Relaxed structures from a DFT study of an S vacancy near the interface of h-BN on monolayer MoS2

They can include metastable forms and reference structures, such as a clean host or a free molecule. Learned potentials proposed many of the starting structures, and made any amorphous part.

A periodic cell (B126Mo26N126S51, charge -2, net moment 2 μB), relaxed in r2SCAN+rVV10:
329
Lattice="11.4384 0 0 0 19.8119 0 0 0 16.3476" pbc="T T T"
S 2.513 5.953 1.44
S 1.175 0.602 1.541
S 9.537 1.379 1.546
S 6.462 2.143 1.544
S 3.384 2.881 1.489
S 0.296 3.647 1.485
S 8.669 4.43 1.525
S 5.611 5.194 1.48
S 10.857 6.729 1.473
S 7.799 7.484 1.511
S 4.728 8.247 1.48
S 1.62 9.018 1.481
S 9.979 9.774 1.521
S 6.899 10.528 1.534
S 3.819 11.284 1.542
S 0.739 12.048 1.545
S 9.091 12.811 1.553
S 6.01 13.572 1.56
S 2.931 14.33 1.562
S 11.292 15.09 1.565
S 8.21 15.858 1.567
S 5.129 16.621 1.569
S 2.052 17.373 1.563
S 10.412 18.137 1.563
S 7.334 18.908 1.564
S 4.256 19.664 1.554
Mo 3.82 4.696 2.977
Mo 0.765 5.452 2.974
Mo 2.947 7.714 2.976
Mo 10.857 0.111 3.105
Mo 7.78 0.882 3.106
Mo 4.692 1.647 3.087
Mo 1.624 2.406 3.064
Mo 9.993 3.171 3.078
Mo 6.901 3.936 3.073
Mo 9.123 6.215 3.061
Mo 6.029 6.969 3.05
Mo 11.313 8.487 3.051
Mo 8.226 9.253 3.077
Mo 5.139 9.999 3.077
Mo 2.059 10.759 3.081
Mo 10.417 11.534 3.095
Mo 7.332 12.292 3.106
Mo 4.252 13.053 3.109
Mo 1.174 13.814 3.114
Mo 9.53 14.582 3.118
Mo 6.449 15.347 3.121
Mo 3.37 16.107 3.12
Mo 0.293 16.869 3.119
Mo 8.652 17.636 3.12
Mo 5.57 18.404 3.118
Mo 2.493 19.158 3.108
S 1.182 0.644 4.643
S 6.452 2.172 4.641
S 3.358 2.998 4.607
S 0.362 3.738 4.603
S 8.668 4.451 4.626
S 5.513 5.219 4.598
S 10.947 6.698 4.595
S 7.791 7.468 4.617
S 4.654 8.168 4.6
S 1.65 8.907 4.602
S 9.994 9.736 4.627
S 6.893 10.493 4.644
S 3.814 11.251 4.643
S 9.55 1.407 4.652
S 0.742 12.013 4.653
S 9.095 12.789 4.662
S 6.009 13.555 4.667
S 2.931 14.318 4.669
S 11.294 15.084 4.671
S 8.212 15.855 4.675
S 5.128 16.624 4.674
S 2.052 17.386 4.671
S 10.417 18.152 4.669
S 7.335 18.923 4.668
S 4.247 19.695 4.661
B 8.344 3.889 7.946
N 7.254 4.832 7.944
B 7.526 6.247 7.927
N 8.889 6.718 7.936
N 6.436 7.19 7.93
B 9.161 8.133 7.928
B 6.709 8.605 7.922
N 10.523 8.605 7.949
B 4.258 9.076 7.944
N 8.071 9.078 7.925
B 1.807 9.547 7.949
N 5.62 9.55 7.94
N 3.168 10.02 7.949
B 10.794 10.02 7.948
B 5.075 0.115 7.974
N 8.887 0.114 7.981
B 2.624 0.588 7.974
N 6.437 0.586 7.971
B 0.174 1.059 7.979
N 3.986 1.059 7.982
N 1.535 1.53 7.998
B 9.161 1.53 7.961
B 6.709 2.002 7.953
N 10.523 2.001 7.985
B 4.258 2.475 7.986
N 8.071 2.473 7.951
B 1.808 2.947 8.012
N 5.619 2.946 7.972
N 3.169 3.417 8.02
B 10.796 3.417 7.99
N 0.719 3.888 8.025
B 5.892 4.361 7.959
N 9.707 4.359 7.975
B 3.441 4.832 7.991
B 0.99 5.303 7.997
N 4.802 5.304 7.985
N 2.352 5.775 7.98
B 9.979 5.775 7.964
N 11.34 6.246 7.996
B 5.074 6.718 7.954
B 2.624 7.19 7.969
B 0.173 7.66 7.967
N 3.985 7.662 7.968
N 1.534 8.133 7.977
N 0.717 10.492 7.952
B 8.343 10.493 7.958
B 5.893 10.964 7.968
N 9.705 10.965 7.972
B 3.442 11.435 7.955
N 7.255 11.437 7.997
B 0.989 11.907 7.959
N 4.804 11.908 7.987
N 2.352 12.379 7.963
B 9.977 12.38 8.007
B 7.527 12.851 8.047
N 11.338 12.852 7.997
B 5.076 13.322 8.024
B 2.624 13.794 7.981
B 0.172 14.266 8.006
N 3.987 14.265 8.017
N 1.534 14.738 7.989
N 10.521 15.21 8.049
B 4.259 15.68 8.019
B 1.807 16.152 7.979
N 3.169 16.623 7.986
B 10.793 16.624 8.019
N 0.716 17.096 7.982
B 5.892 17.567 8.029
N 9.704 17.567 8.034
B 3.441 18.039 7.973
N 7.253 18.038 8.04
B 0.99 18.512 7.965
N 4.803 18.51 7.992
N 2.352 18.983 7.96
B 9.977 18.983 7.99
B 7.526 19.454 7.989
N 11.339 19.455 7.973
N 8.888 13.323 8.065
N 6.437 13.794 8.076
B 9.159 14.738 8.075
B 6.709 15.208 8.084
N 8.07 15.681 8.102
N 5.62 16.151 8.063
B 8.342 17.095 8.059
N 4.259 2.474 11.244
N 1.808 2.946 11.238
B 5.62 2.947 11.243
B 3.17 3.418 11.233
N 10.795 3.418 11.238
B 0.718 3.89 11.231
N 8.344 3.89 11.239
N 5.893 4.361 11.233
B 9.706 4.362 11.234
N 3.442 4.833 11.222
B 7.254 4.833 11.233
N 0.991 5.305 11.22
B 4.803 5.305 11.225
B 2.352 5.777 11.22
N 9.978 5.777 11.227
N 7.527 6.248 11.23
B 11.34 6.248 11.223
N 5.076 6.72 11.224
B 8.889 6.72 11.23
N 2.625 7.192 11.218
B 6.437 7.191 11.229
N 0.174 7.664 11.225
B 3.986 7.663 11.224
B 1.536 8.135 11.225
N 9.161 8.135 11.233
N 6.71 8.607 11.236
B 10.523 8.606 11.234
N 4.259 9.079 11.233
B 8.072 9.078 11.24
N 1.808 9.55 11.236
B 5.62 9.55 11.241
B 3.17 10.022 11.241
N 10.795 10.022 11.244
B 0.719 10.493 11.246
N 5.076 0.116 11.268
B 8.889 0.117 11.27
N 2.625 0.588 11.263
B 6.438 0.588 11.265
N 0.174 1.06 11.259
B 3.987 1.06 11.258
B 1.536 1.532 11.253
N 9.161 1.531 11.258
N 6.71 2.003 11.254
B 10.523 2.003 11.252
B 8.072 2.475 11.25
N 8.344 10.493 11.25
N 5.893 10.965 11.253
B 9.706 10.965 11.254
N 3.442 11.437 11.255
B 7.255 11.437 11.258
N 0.991 11.909 11.26
B 4.804 11.909 11.26
B 2.353 12.38 11.263
N 9.979 12.38 11.265
N 7.527 12.852 11.27
B 11.34 12.852 11.268
N 5.076 13.324 11.272
B 8.889 13.324 11.272
N 2.625 13.796 11.274
B 6.438 13.796 11.275
N 0.174 14.267 11.277
B 3.987 14.267 11.277
B 1.536 14.739 11.279
N 9.161 14.739 11.28
N 6.71 15.211 11.282
B 10.523 15.211 11.28
N 4.259 15.683 11.283
B 8.072 15.683 11.282
N 1.808 16.154 11.283
B 5.621 16.154 11.283
B 3.17 16.626 11.282
N 10.796 16.626 11.283
B 0.719 17.098 11.281
N 8.344 17.098 11.283
N 5.893 17.57 11.282
B 9.706 17.57 11.281
N 3.442 18.041 11.279
B 7.255 18.042 11.28
N 0.991 18.513 11.277
B 4.804 18.513 11.277
B 2.353 18.985 11.274
N 9.978 18.985 11.276
N 7.527 19.457 11.273
B 11.34 19.457 11.271
N 3.171 3.42 14.443
N 0.72 3.89 14.429
B 3.442 4.835 14.43
B 0.993 5.306 14.418
N 2.353 5.777 14.389
N 11.342 6.248 14.441
B 2.625 7.191 14.445
B 0.175 1.062 14.548
N 3.987 1.062 14.544
N 1.537 1.534 14.518
N 10.525 2.005 14.528
B 4.259 2.478 14.51
B 1.809 2.949 14.465
N 5.621 2.949 14.522
B 10.798 3.42 14.491
B 8.346 3.892 14.537
B 5.893 4.364 14.51
N 9.708 4.362 14.498
N 7.256 4.834 14.525
N 4.803 5.306 14.458
B 9.981 5.777 14.493
B 7.528 6.249 14.535
B 5.076 6.72 14.491
N 8.891 6.72 14.525
N 6.438 7.192 14.529
B 0.175 7.662 14.48
N 3.986 7.664 14.473
N 1.536 8.135 14.466
B 9.163 8.135 14.541
B 6.711 8.607 14.549
N 10.524 8.607 14.52
B 4.259 9.077 14.524
B 1.808 9.548 14.525
N 5.622 9.551 14.539
N 3.17 10.022 14.536
B 10.796 10.021 14.54
N 0.719 10.494 14.542
B 8.345 10.494 14.54
B 5.894 10.965 14.536
N 9.707 10.967 14.532
N 7.256 11.439 14.516
N 4.805 11.91 14.535
B 9.978 12.382 14.522
B 7.528 12.853 14.492
N 11.34 12.854 14.54
B 5.078 13.324 14.523
N 8.889 13.326 14.481
N 6.439 13.797 14.479
N 3.988 14.268 14.544
B 9.161 14.74 14.488
B 6.711 15.211 14.484
N 10.522 15.212 14.518
N 8.072 15.683 14.47
N 5.622 16.154 14.51
B 10.795 16.627 14.55
B 8.344 17.098 14.51
B 5.894 17.57 14.537
N 9.705 17.57 14.533
N 7.255 18.041 14.524
B 5.076 0.118 14.567
N 8.889 0.117 14.562
B 2.626 0.591 14.559
N 6.438 0.589 14.565
B 9.163 1.533 14.56
B 6.71 2.006 14.56
N 8.073 2.476 14.556
N 8.073 9.079 14.554
B 3.443 11.436 14.557
B 0.991 11.909 14.561
N 2.354 12.381 14.567
B 2.626 13.796 14.571
B 0.173 14.268 14.55
N 1.536 14.74 14.574
B 4.261 15.682 14.55
B 1.808 16.155 14.589
N 3.171 16.626 14.584
N 0.718 17.098 14.587
B 3.443 18.042 14.589
B 0.991 18.515 14.593
N 4.805 18.513 14.567
N 2.353 18.986 14.594
B 9.978 18.986 14.564
B 7.527 19.457 14.559
N 11.34 19.458 14.575

A periodic cell (B126Mo26N126S51, charge -4), relaxed in r2SCAN+rVV10:
329
Lattice="11.4384 0 0 0 19.8119 0 0 0 16.3476" pbc="T T T"
S 3.644 6.446 1.283
S 0.831 0.124 1.501
S 9.206 0.875 1.522
S 6.133 1.604 1.505
S 3.015 2.551 1.525
S 8.362 3.917 1.541
S 5.375 4.526 1.53
S 7.384 6.97 1.518
S 0.384 11.474 1.546
S 8.727 12.238 1.521
S 5.641 13 1.528
S 2.569 13.756 1.508
S 10.928 14.534 1.501
S 7.845 15.3 1.496
S 4.764 16.065 1.487
S 1.689 16.835 1.486
S 10.058 17.614 1.494
S 6.975 18.363 1.491
S 3.887 19.139 1.462
S 0.01 3.232 1.558
S 10.595 6.164 1.613
S 9.636 9.205 1.565
S 6.472 9.932 1.564
S 3.484 10.639 1.582
S 1.316 8.406 1.657
Mo 4.363 1.089 3.013
Mo 3.388 4.534 2.974
Mo 5.565 6.429 3.006
Mo 3.006 15.561 3.042
Mo 11.367 16.329 3.042
Mo 8.293 17.088 3.042
Mo 5.197 17.856 3.031
Mo 2.14 18.628 3.031
Mo 7.425 0.315 3.057
Mo 1.255 1.894 3.072
Mo 9.661 2.645 3.103
Mo 6.654 3.309 3.11
Mo 8.738 5.688 3.103
Mo 7.851 8.743 3.1
Mo 1.708 10.251 3.136
Mo 10.053 11.003 3.098
Mo 6.974 11.755 3.092
Mo 3.884 12.508 3.09
Mo 0.806 13.281 3.07
Mo 9.166 14.04 3.056
Mo 6.083 14.805 3.053
Mo 10.515 19.388 3.055
Mo 2.633 7.133 3.245
Mo 10.94 7.957 3.151
Mo 4.802 9.484 3.228
Mo 0.386 4.892 3.254
S 3.084 2.505 4.506
S 0.847 0.09 4.604
S 9.187 0.834 4.615
S 6.089 1.561 4.616
S 5.199 4.651 4.551
S 7.357 6.94 4.607
S 8.73 12.286 4.635
S 5.648 13.043 4.624
S 2.567 13.806 4.617
S 10.924 14.563 4.608
S 7.844 15.317 4.602
S 4.759 16.086 4.593
S 1.694 16.847 4.585
S 10.057 17.604 4.597
S 6.962 18.346 4.594
S 3.887 19.15 4.583
S 11.398 3.086 4.698
S 8.348 3.914 4.67
S 10.454 6.2 4.707
S 4.367 7.677 4.712
S 1.232 8.507 4.74
S 9.6 9.238 4.669
S 6.58 10.008 4.692
S 3.452 10.777 4.699
S 0.365 11.533 4.654
S 2.119 5.434 4.785
B 5.186 0.287 7.938
B 2.734 0.76 7.91
N 4.097 1.229 7.918
N 1.645 1.702 7.937
B 4.368 2.647 7.929
N 5.731 3.117 7.946
B 8.454 4.061 7.949
B 5.186 13.491 7.944
B 2.734 13.963 7.933
N 4.097 14.436 7.934
N 1.645 14.909 7.942
B 4.369 15.852 7.928
B 1.917 16.324 7.931
N 3.279 16.795 7.925
B 3.552 18.212 7.918
N 4.915 18.682 7.949
N 2.462 19.154 7.923
N 8.998 0.285 8.035
N 6.548 0.756 7.983
B 0.283 1.231 7.961
B 9.271 1.701 7.989
B 6.82 2.174 7.953
N 10.632 2.172 7.989
N 8.181 2.644 7.973
B 1.919 3.119 7.955
N 3.28 3.59 7.976
B 10.906 3.589 7.97
N 0.83 4.06 7.999
B 6.002 4.534 7.963
N 9.817 4.532 7.973
B 3.552 5.005 8.026
N 7.364 5.004 7.967
B 1.104 5.476 8.037
N 4.914 5.476 8.032
B 10.09 5.947 7.981
N 0.013 6.418 8.044
B 7.637 6.419 7.977
N 8.999 6.89 7.99
N 6.547 7.362 8.031
B 9.272 8.303 7.986
B 6.819 8.775 8.01
N 10.634 8.775 8.022
N 8.181 9.248 7.989
N 5.729 9.719 8.042
B 10.906 10.188 7.991
N 0.829 10.661 8.025
B 8.454 10.661 7.957
B 6.002 11.132 7.984
N 9.816 11.134 7.96
B 3.551 11.603 7.999
N 7.364 11.606 7.962
B 1.101 12.075 7.975
N 4.913 12.077 7.983
N 2.462 12.548 7.976
B 10.088 12.548 7.95
N 0.012 13.021 7.961
B 7.637 13.02 7.951
N 8.999 13.494 7.965
N 6.548 13.965 7.962
B 0.283 14.437 7.954
B 9.271 14.909 7.986
B 6.821 15.38 7.975
N 10.633 15.381 7.995
N 8.182 15.853 8.019
N 5.732 16.323 7.97
B 10.904 16.797 7.998
N 0.827 17.268 7.971
B 8.454 17.268 8.031
B 6.004 17.739 7.976
N 9.815 17.739 8.046
N 7.365 18.21 8.034
B 1.099 18.684 7.951
B 10.087 19.155 8.021
N 0.01 19.626 7.992
B 7.637 19.626 8.012
N 2.464 5.946 8.102
B 5.185 6.89 8.052
B 2.736 7.36 8.112
B 0.286 7.832 8.052
N 4.097 7.833 8.122
N 1.646 8.304 8.118
B 4.368 9.246 8.077
B 1.918 9.717 8.068
N 3.279 10.19 8.079
N 5.187 0.278 11.232
B 9 0.279 11.238
N 2.736 0.75 11.236
B 6.549 0.751 11.237
N 0.285 1.222 11.245
B 4.098 1.222 11.239
B 1.647 1.694 11.247
N 9.272 1.694 11.249
N 6.821 2.165 11.247
N 4.37 2.637 11.25
N 2.736 13.958 11.247
B 6.549 13.958 11.246
N 0.285 14.429 11.243
B 4.098 14.43 11.243
B 1.647 14.901 11.24
N 9.273 14.901 11.239
N 6.821 15.373 11.235
B 10.635 15.373 11.237
N 4.37 15.845 11.232
B 8.183 15.845 11.234
N 1.919 16.316 11.23
B 5.732 16.317 11.23
B 3.281 16.788 11.228
N 10.907 16.788 11.23
B 0.83 17.26 11.229
N 8.456 17.26 11.229
N 6.004 17.732 11.226
B 9.817 17.732 11.231
N 3.553 18.203 11.226
B 7.366 18.204 11.229
N 1.102 18.675 11.229
B 4.915 18.676 11.227
B 2.464 19.148 11.23
N 10.09 19.147 11.234
B 0.013 19.619 11.236
N 7.638 19.619 11.233
B 10.634 2.166 11.254
B 8.183 2.637 11.254
N 1.919 3.108 11.26
B 5.732 3.109 11.255
B 3.281 3.581 11.262
N 10.906 3.58 11.267
B 0.829 4.052 11.271
N 8.455 4.052 11.267
N 6.004 4.523 11.267
B 9.817 4.524 11.274
N 3.553 4.995 11.276
B 7.366 4.995 11.272
N 1.101 5.467 11.285
B 4.915 5.467 11.277
B 2.464 5.939 11.286
N 10.089 5.938 11.285
B 0.012 6.41 11.289
N 7.638 6.41 11.281
N 5.187 6.882 11.285
B 9 6.882 11.285
N 2.736 7.354 11.293
B 6.549 7.353 11.284
N 0.284 7.825 11.294
B 4.098 7.825 11.289
B 1.647 8.296 11.293
N 9.272 8.297 11.287
N 6.821 8.769 11.284
B 10.634 8.768 11.289
N 4.37 9.241 11.288
B 8.183 9.24 11.282
N 1.919 9.713 11.289
B 5.732 9.712 11.282
B 3.281 10.184 11.284
N 10.906 10.184 11.282
B 0.83 10.655 11.28
N 8.455 10.656 11.275
N 6.004 11.128 11.272
B 9.817 11.127 11.273
N 3.553 11.6 11.272
B 7.366 11.599 11.267
N 1.102 12.071 11.267
B 4.915 12.071 11.265
B 2.464 12.542 11.262
N 10.09 12.543 11.26
B 0.013 13.014 11.256
N 7.639 13.014 11.255
N 5.187 13.486 11.251
B 9 13.486 11.251
N 8.999 0.268 14.448
N 8.183 15.836 14.445
B 8.455 17.251 14.425
N 9.816 17.723 14.409
N 7.366 18.193 14.417
B 10.088 19.138 14.448
B 5.187 0.269 14.517
N 6.549 0.739 14.487
B 0.284 1.213 14.531
N 4.098 1.212 14.544
N 1.646 1.684 14.546
B 9.272 1.684 14.522
B 6.821 2.156 14.537
N 10.633 2.155 14.537
N 8.183 2.626 14.541
N 5.732 3.099 14.542
N 3.282 3.572 14.53
B 3.554 4.987 14.522
B 1.103 5.458 14.54
N 4.915 5.459 14.506
N 2.463 5.929 14.493
N 0.014 6.401 14.544
B 5.187 6.873 14.518
B 2.737 7.344 14.503
N 6.548 7.346 14.531
B 0.287 7.815 14.545
N 4.098 7.817 14.485
N 1.648 8.287 14.497
B 4.37 9.23 14.508
B 1.92 9.701 14.517
N 5.731 9.704 14.521
N 3.28 10.174 14.495
N 0.83 10.645 14.534
B 3.552 11.587 14.538
N 4.914 12.061 14.542
N 2.463 12.533 14.541
N 9 13.479 14.54
N 6.549 13.95 14.531
B 0.284 14.421 14.532
N 4.098 14.42 14.545
N 1.646 14.893 14.533
B 9.272 14.893 14.494
B 6.822 15.364 14.494
N 10.633 15.365 14.477
B 4.37 15.836 14.531
B 1.918 16.308 14.524
N 5.733 16.307 14.482
N 3.28 16.779 14.522
B 10.905 16.78 14.459
N 0.828 17.251 14.477
B 6.005 17.723 14.47
B 3.553 18.195 14.525
B 1.1 18.667 14.5
N 4.915 18.665 14.492
N 2.462 19.137 14.523
N 0.011 19.609 14.475
B 7.638 19.609 14.455
B 2.735 0.742 14.551
B 4.37 2.629 14.553
B 1.92 3.1 14.559
B 10.907 3.571 14.577
N 0.831 4.043 14.552
B 8.455 4.043 14.585
B 6.003 4.516 14.556
N 9.818 4.514 14.583
N 7.366 4.987 14.567
B 10.091 5.93 14.59
B 7.638 6.402 14.58
N 9.001 6.873 14.583
B 9.273 8.287 14.591
B 6.82 8.759 14.557
N 10.635 8.759 14.561
N 8.182 9.232 14.58
B 10.907 10.173 14.572
B 8.455 10.645 14.593
B 6.003 11.117 14.558
N 9.817 11.118 14.584
N 7.365 11.591 14.573
B 1.102 12.06 14.555
B 10.089 12.533 14.571
N 0.012 13.006 14.551
B 7.638 13.005 14.56
B 5.187 13.476 14.555
B 2.735 13.948 14.557

A periodic cell (B126Mo26N126S51, charge -4), relaxed in r2SCAN+rVV10:
329
Lattice="11.4384 0 0 0 19.8119 0 0 0 16.3476" pbc="T T T"
S 1.491 7.005 1.296
S 1.01 0.137 1.499
S 9.368 0.876 1.48
S 6.268 1.649 1.537
S 0.222 3.297 1.545
S 8.44 3.921 1.545
S 10.495 6.137 1.546
S 9.873 9.218 1.513
S 0.612 11.436 1.543
S 8.928 12.262 1.506
S 5.827 13.015 1.502
S 2.759 13.777 1.514
S 11.119 14.542 1.488
S 8.031 15.317 1.481
S 4.946 16.09 1.483
S 1.875 16.857 1.484
S 10.238 17.619 1.478
S 7.151 18.393 1.484
S 4.065 19.171 1.499
S 3.2 2.492 1.561
S 5.303 4.699 1.64
S 7.548 6.954 1.58
S 6.719 9.974 1.552
S 3.583 10.673 1.582
S 4.451 7.687 1.678
Mo 9.79 2.642 3.038
Mo 0.816 5.215 2.998
Mo 11.228 7.912 3.014
Mo 9.354 14.056 3.043
Mo 6.27 14.818 3.037
Mo 3.192 15.584 3.041
Mo 0.114 16.34 3.031
Mo 8.471 17.106 3.028
Mo 5.391 17.872 3.036
Mo 2.306 18.637 3.044
Mo 10.681 19.404 3.033
Mo 7.61 0.345 3.05
Mo 4.512 1.111 3.085
Mo 1.48 1.885 3.08
Mo 6.718 3.389 3.127
Mo 8.815 5.662 3.147
Mo 8.071 8.729 3.093
Mo 4.971 9.508 3.143
Mo 10.269 11.031 3.071
Mo 7.17 11.781 3.067
Mo 4.082 12.524 3.082
Mo 0.994 13.293 3.068
Mo 5.836 6.456 3.185
Mo 1.867 10.271 3.222
Mo 3.629 4.128 3.268
Mo 2.697 7.174 3.265
S 0.156 3.277 4.528
S 0.988 0.099 4.605
S 9.384 0.863 4.597
S 6.286 1.584 4.634
S 10.727 6.182 4.58
S 9.871 9.219 4.596
S 6.771 10.024 4.647
S 8.928 12.29 4.614
S 5.846 13.058 4.612
S 2.757 13.817 4.608
S 11.11 14.578 4.598
S 8.031 15.332 4.587
S 4.952 16.093 4.588
S 1.866 16.854 4.59
S 10.234 17.618 4.577
S 7.158 18.374 4.588
S 4.069 19.122 4.603
S 3.195 2.316 4.698
S 8.501 3.857 4.661
S 5.441 4.651 4.734
S 7.612 7.002 4.708
S 1.418 8.478 4.72
S 3.667 10.792 4.694
S 0.534 11.569 4.673
S 2.361 5.427 4.804
S 4.565 7.756 4.763
B 2.681 0.746 7.936
B 0.23 1.218 7.943
N 1.592 1.688 7.947
B 8.401 10.647 7.941
N 7.311 11.593 7.942
B 10.035 12.535 7.943
B 7.584 13.007 7.945
B 5.133 13.478 7.944
B 2.681 13.95 7.923
B 0.229 14.423 7.939
N 4.044 14.423 7.939
N 1.591 14.895 7.927
B 4.316 15.838 7.946
B 1.864 16.311 7.922
N 3.227 16.782 7.937
N 0.774 17.254 7.949
B 3.499 18.198 7.941
B 1.046 18.671 7.936
N 2.409 19.141 7.933
B 5.133 0.273 7.982
N 8.944 0.272 8.017
N 6.494 0.743 8.015
N 4.044 1.215 7.968
B 9.217 1.688 7.972
B 6.766 2.16 7.981
N 10.579 2.159 7.96
B 4.315 2.633 7.977
N 8.128 2.63 7.979
B 1.864 3.106 7.977
N 5.677 3.103 7.99
N 3.226 3.576 8.012
B 10.854 3.576 7.963
N 0.776 4.048 8.013
B 8.401 4.047 7.958
B 5.948 4.52 7.99
N 9.764 4.518 7.976
N 7.311 4.99 7.982
B 10.038 5.934 7.996
B 7.584 6.406 7.985
N 8.947 6.876 7.998
N 6.494 7.348 8.03
B 9.22 8.29 7.986
B 6.766 8.761 7.991
N 10.581 8.762 8.031
N 8.128 9.234 7.97
N 5.676 9.706 8.011
B 10.853 10.175 7.992
N 0.775 10.648 8.022
B 5.949 11.119 7.96
N 9.763 11.12 7.955
B 3.498 11.589 7.979
B 1.047 12.062 7.962
N 4.86 12.064 7.966
N 2.409 12.535 7.958
N 11.396 13.008 7.954
N 8.946 13.481 7.959
N 6.495 13.952 7.967
B 9.217 14.896 7.979
B 6.767 15.367 7.989
N 10.579 15.368 7.978
N 8.129 15.839 8.022
N 5.678 16.31 7.998
B 10.85 16.783 7.975
B 8.4 17.254 8.028
B 5.95 17.726 8.007
N 9.761 17.726 8.023
N 7.311 18.197 8.048
N 4.861 18.668 7.989
B 10.033 19.142 7.994
B 7.583 19.613 8.022
N 11.395 19.613 7.964
B 3.498 4.992 8.058
B 1.049 5.462 8.059
N 4.86 5.463 8.059
N 2.41 5.933 8.13
N 11.398 6.404 8.066
B 5.131 6.878 8.06
B 2.681 7.348 8.126
B 0.232 7.819 8.068
N 4.043 7.82 8.123
N 1.592 8.291 8.13
B 4.315 9.233 8.057
B 1.864 9.703 8.064
N 3.225 10.177 8.059
N 5.127 0.275 11.249
B 8.94 0.276 11.243
N 10.029 12.539 11.247
N 7.578 13.011 11.244
B 11.391 13.01 11.245
N 5.127 13.483 11.243
B 8.94 13.482 11.239
N 2.676 13.955 11.24
B 6.489 13.954 11.238
N 0.225 14.426 11.234
B 4.038 14.426 11.237
B 1.587 14.898 11.233
N 9.213 14.898 11.23
N 6.761 15.37 11.229
B 10.574 15.37 11.229
N 4.31 15.841 11.229
B 8.123 15.841 11.228
N 1.859 16.313 11.228
B 5.672 16.313 11.229
B 3.221 16.785 11.23
N 10.847 16.785 11.226
B 0.77 17.257 11.229
N 8.396 17.256 11.226
N 5.944 17.728 11.23
B 9.757 17.729 11.228
N 3.493 18.2 11.234
B 7.306 18.201 11.232
N 1.042 18.672 11.234
B 4.855 18.672 11.237
B 2.404 19.144 11.24
N 10.03 19.144 11.234
N 7.578 19.615 11.24
B 11.391 19.616 11.239
N 2.676 0.747 11.253
B 6.489 0.747 11.252
N 0.225 1.218 11.252
B 4.038 1.219 11.26
B 1.587 1.691 11.261
N 9.212 1.69 11.255
N 6.761 2.162 11.267
B 10.574 2.163 11.26
N 4.31 2.633 11.277
B 8.123 2.634 11.267
N 1.859 3.105 11.277
B 5.672 3.105 11.28
B 3.221 3.577 11.286
N 10.846 3.577 11.274
B 0.769 4.049 11.283
N 8.395 4.048 11.279
N 5.944 4.52 11.293
B 9.757 4.521 11.28
N 3.493 4.991 11.3
B 7.306 4.992 11.289
N 1.041 5.463 11.294
B 4.854 5.463 11.3
B 2.403 5.935 11.3
N 10.029 5.935 11.287
N 7.578 6.407 11.292
B 11.391 6.407 11.291
N 5.127 6.878 11.303
B 8.94 6.878 11.288
B 6.488 7.35 11.295
N 2.676 7.35 11.303
N 0.224 7.822 11.29
B 4.037 7.822 11.3
B 1.586 8.293 11.293
N 9.212 8.294 11.282
N 6.761 8.765 11.287
B 10.574 8.765 11.281
N 4.31 9.238 11.291
B 8.123 9.236 11.278
N 1.859 9.709 11.283
B 5.671 9.708 11.282
B 3.22 10.18 11.281
N 10.846 10.181 11.27
B 0.77 10.652 11.27
N 8.395 10.652 11.265
N 5.944 11.124 11.267
B 9.757 11.123 11.26
N 3.493 11.596 11.265
B 7.306 11.595 11.258
N 1.042 12.068 11.255
B 4.855 12.067 11.258
B 2.404 12.539 11.253
N 8.117 15.845 14.424
B 8.389 17.26 14.416
B 5.939 17.731 14.449
N 9.75 17.731 14.42
N 7.3 18.202 14.405
B 5.122 0.277 14.524
N 8.933 0.277 14.458
N 6.483 0.748 14.499
B 9.207 1.692 14.535
N 10.568 2.163 14.548
N 0.765 4.052 14.539
B 1.038 5.467 14.532
N 2.4 5.938 14.511
N 11.387 6.41 14.51
B 2.67 7.353 14.514
B 0.221 7.824 14.512
N 4.031 7.825 14.515
N 1.581 8.297 14.479
N 10.569 8.767 14.516
B 4.303 9.239 14.534
B 1.853 9.71 14.504
N 3.214 10.183 14.504
B 10.841 10.181 14.536
N 0.763 10.654 14.506
B 3.486 11.596 14.544
B 1.035 12.068 14.542
N 4.848 12.07 14.548
N 2.397 12.541 14.539
B 10.023 12.541 14.548
B 7.573 13.014 14.543
N 11.385 13.014 14.536
B 5.122 13.485 14.542
N 8.934 13.487 14.518
N 6.484 13.958 14.508
B 0.218 14.429 14.531
N 4.032 14.429 14.53
N 1.58 14.901 14.536
B 9.206 14.901 14.479
B 6.756 15.372 14.465
N 10.567 15.373 14.477
B 4.305 15.844 14.51
B 1.853 16.316 14.531
N 5.667 16.315 14.45
N 3.216 16.787 14.514
B 10.839 16.788 14.472
N 0.762 17.259 14.499
B 3.488 18.203 14.524
B 1.035 18.675 14.527
N 4.85 18.673 14.483
N 2.398 19.145 14.542
B 10.022 19.147 14.466
B 7.572 19.618 14.457
N 11.383 19.617 14.507
B 2.67 0.75 14.57
B 0.219 1.222 14.554
N 4.033 1.219 14.561
N 1.581 1.692 14.567
B 6.756 2.164 14.562
B 4.304 2.637 14.584
N 8.117 2.634 14.56
B 1.854 3.109 14.571
N 5.667 3.107 14.581
N 3.216 3.58 14.562
B 10.843 3.58 14.573
B 8.391 4.051 14.599
B 5.939 4.524 14.599
N 9.753 4.522 14.575
B 3.488 4.996 14.555
N 7.301 4.995 14.598
N 4.85 5.468 14.56
B 10.026 5.939 14.57
B 7.573 6.411 14.599
B 5.12 6.882 14.563
N 8.935 6.882 14.57
N 6.482 7.354 14.573
B 9.208 8.296 14.569
B 6.755 8.768 14.582
N 8.117 9.24 14.578
N 5.665 9.712 14.554
B 8.39 10.654 14.581
B 5.937 11.126 14.57
N 9.752 11.127 14.553
N 7.3 11.599 14.571
B 2.67 13.956 14.553
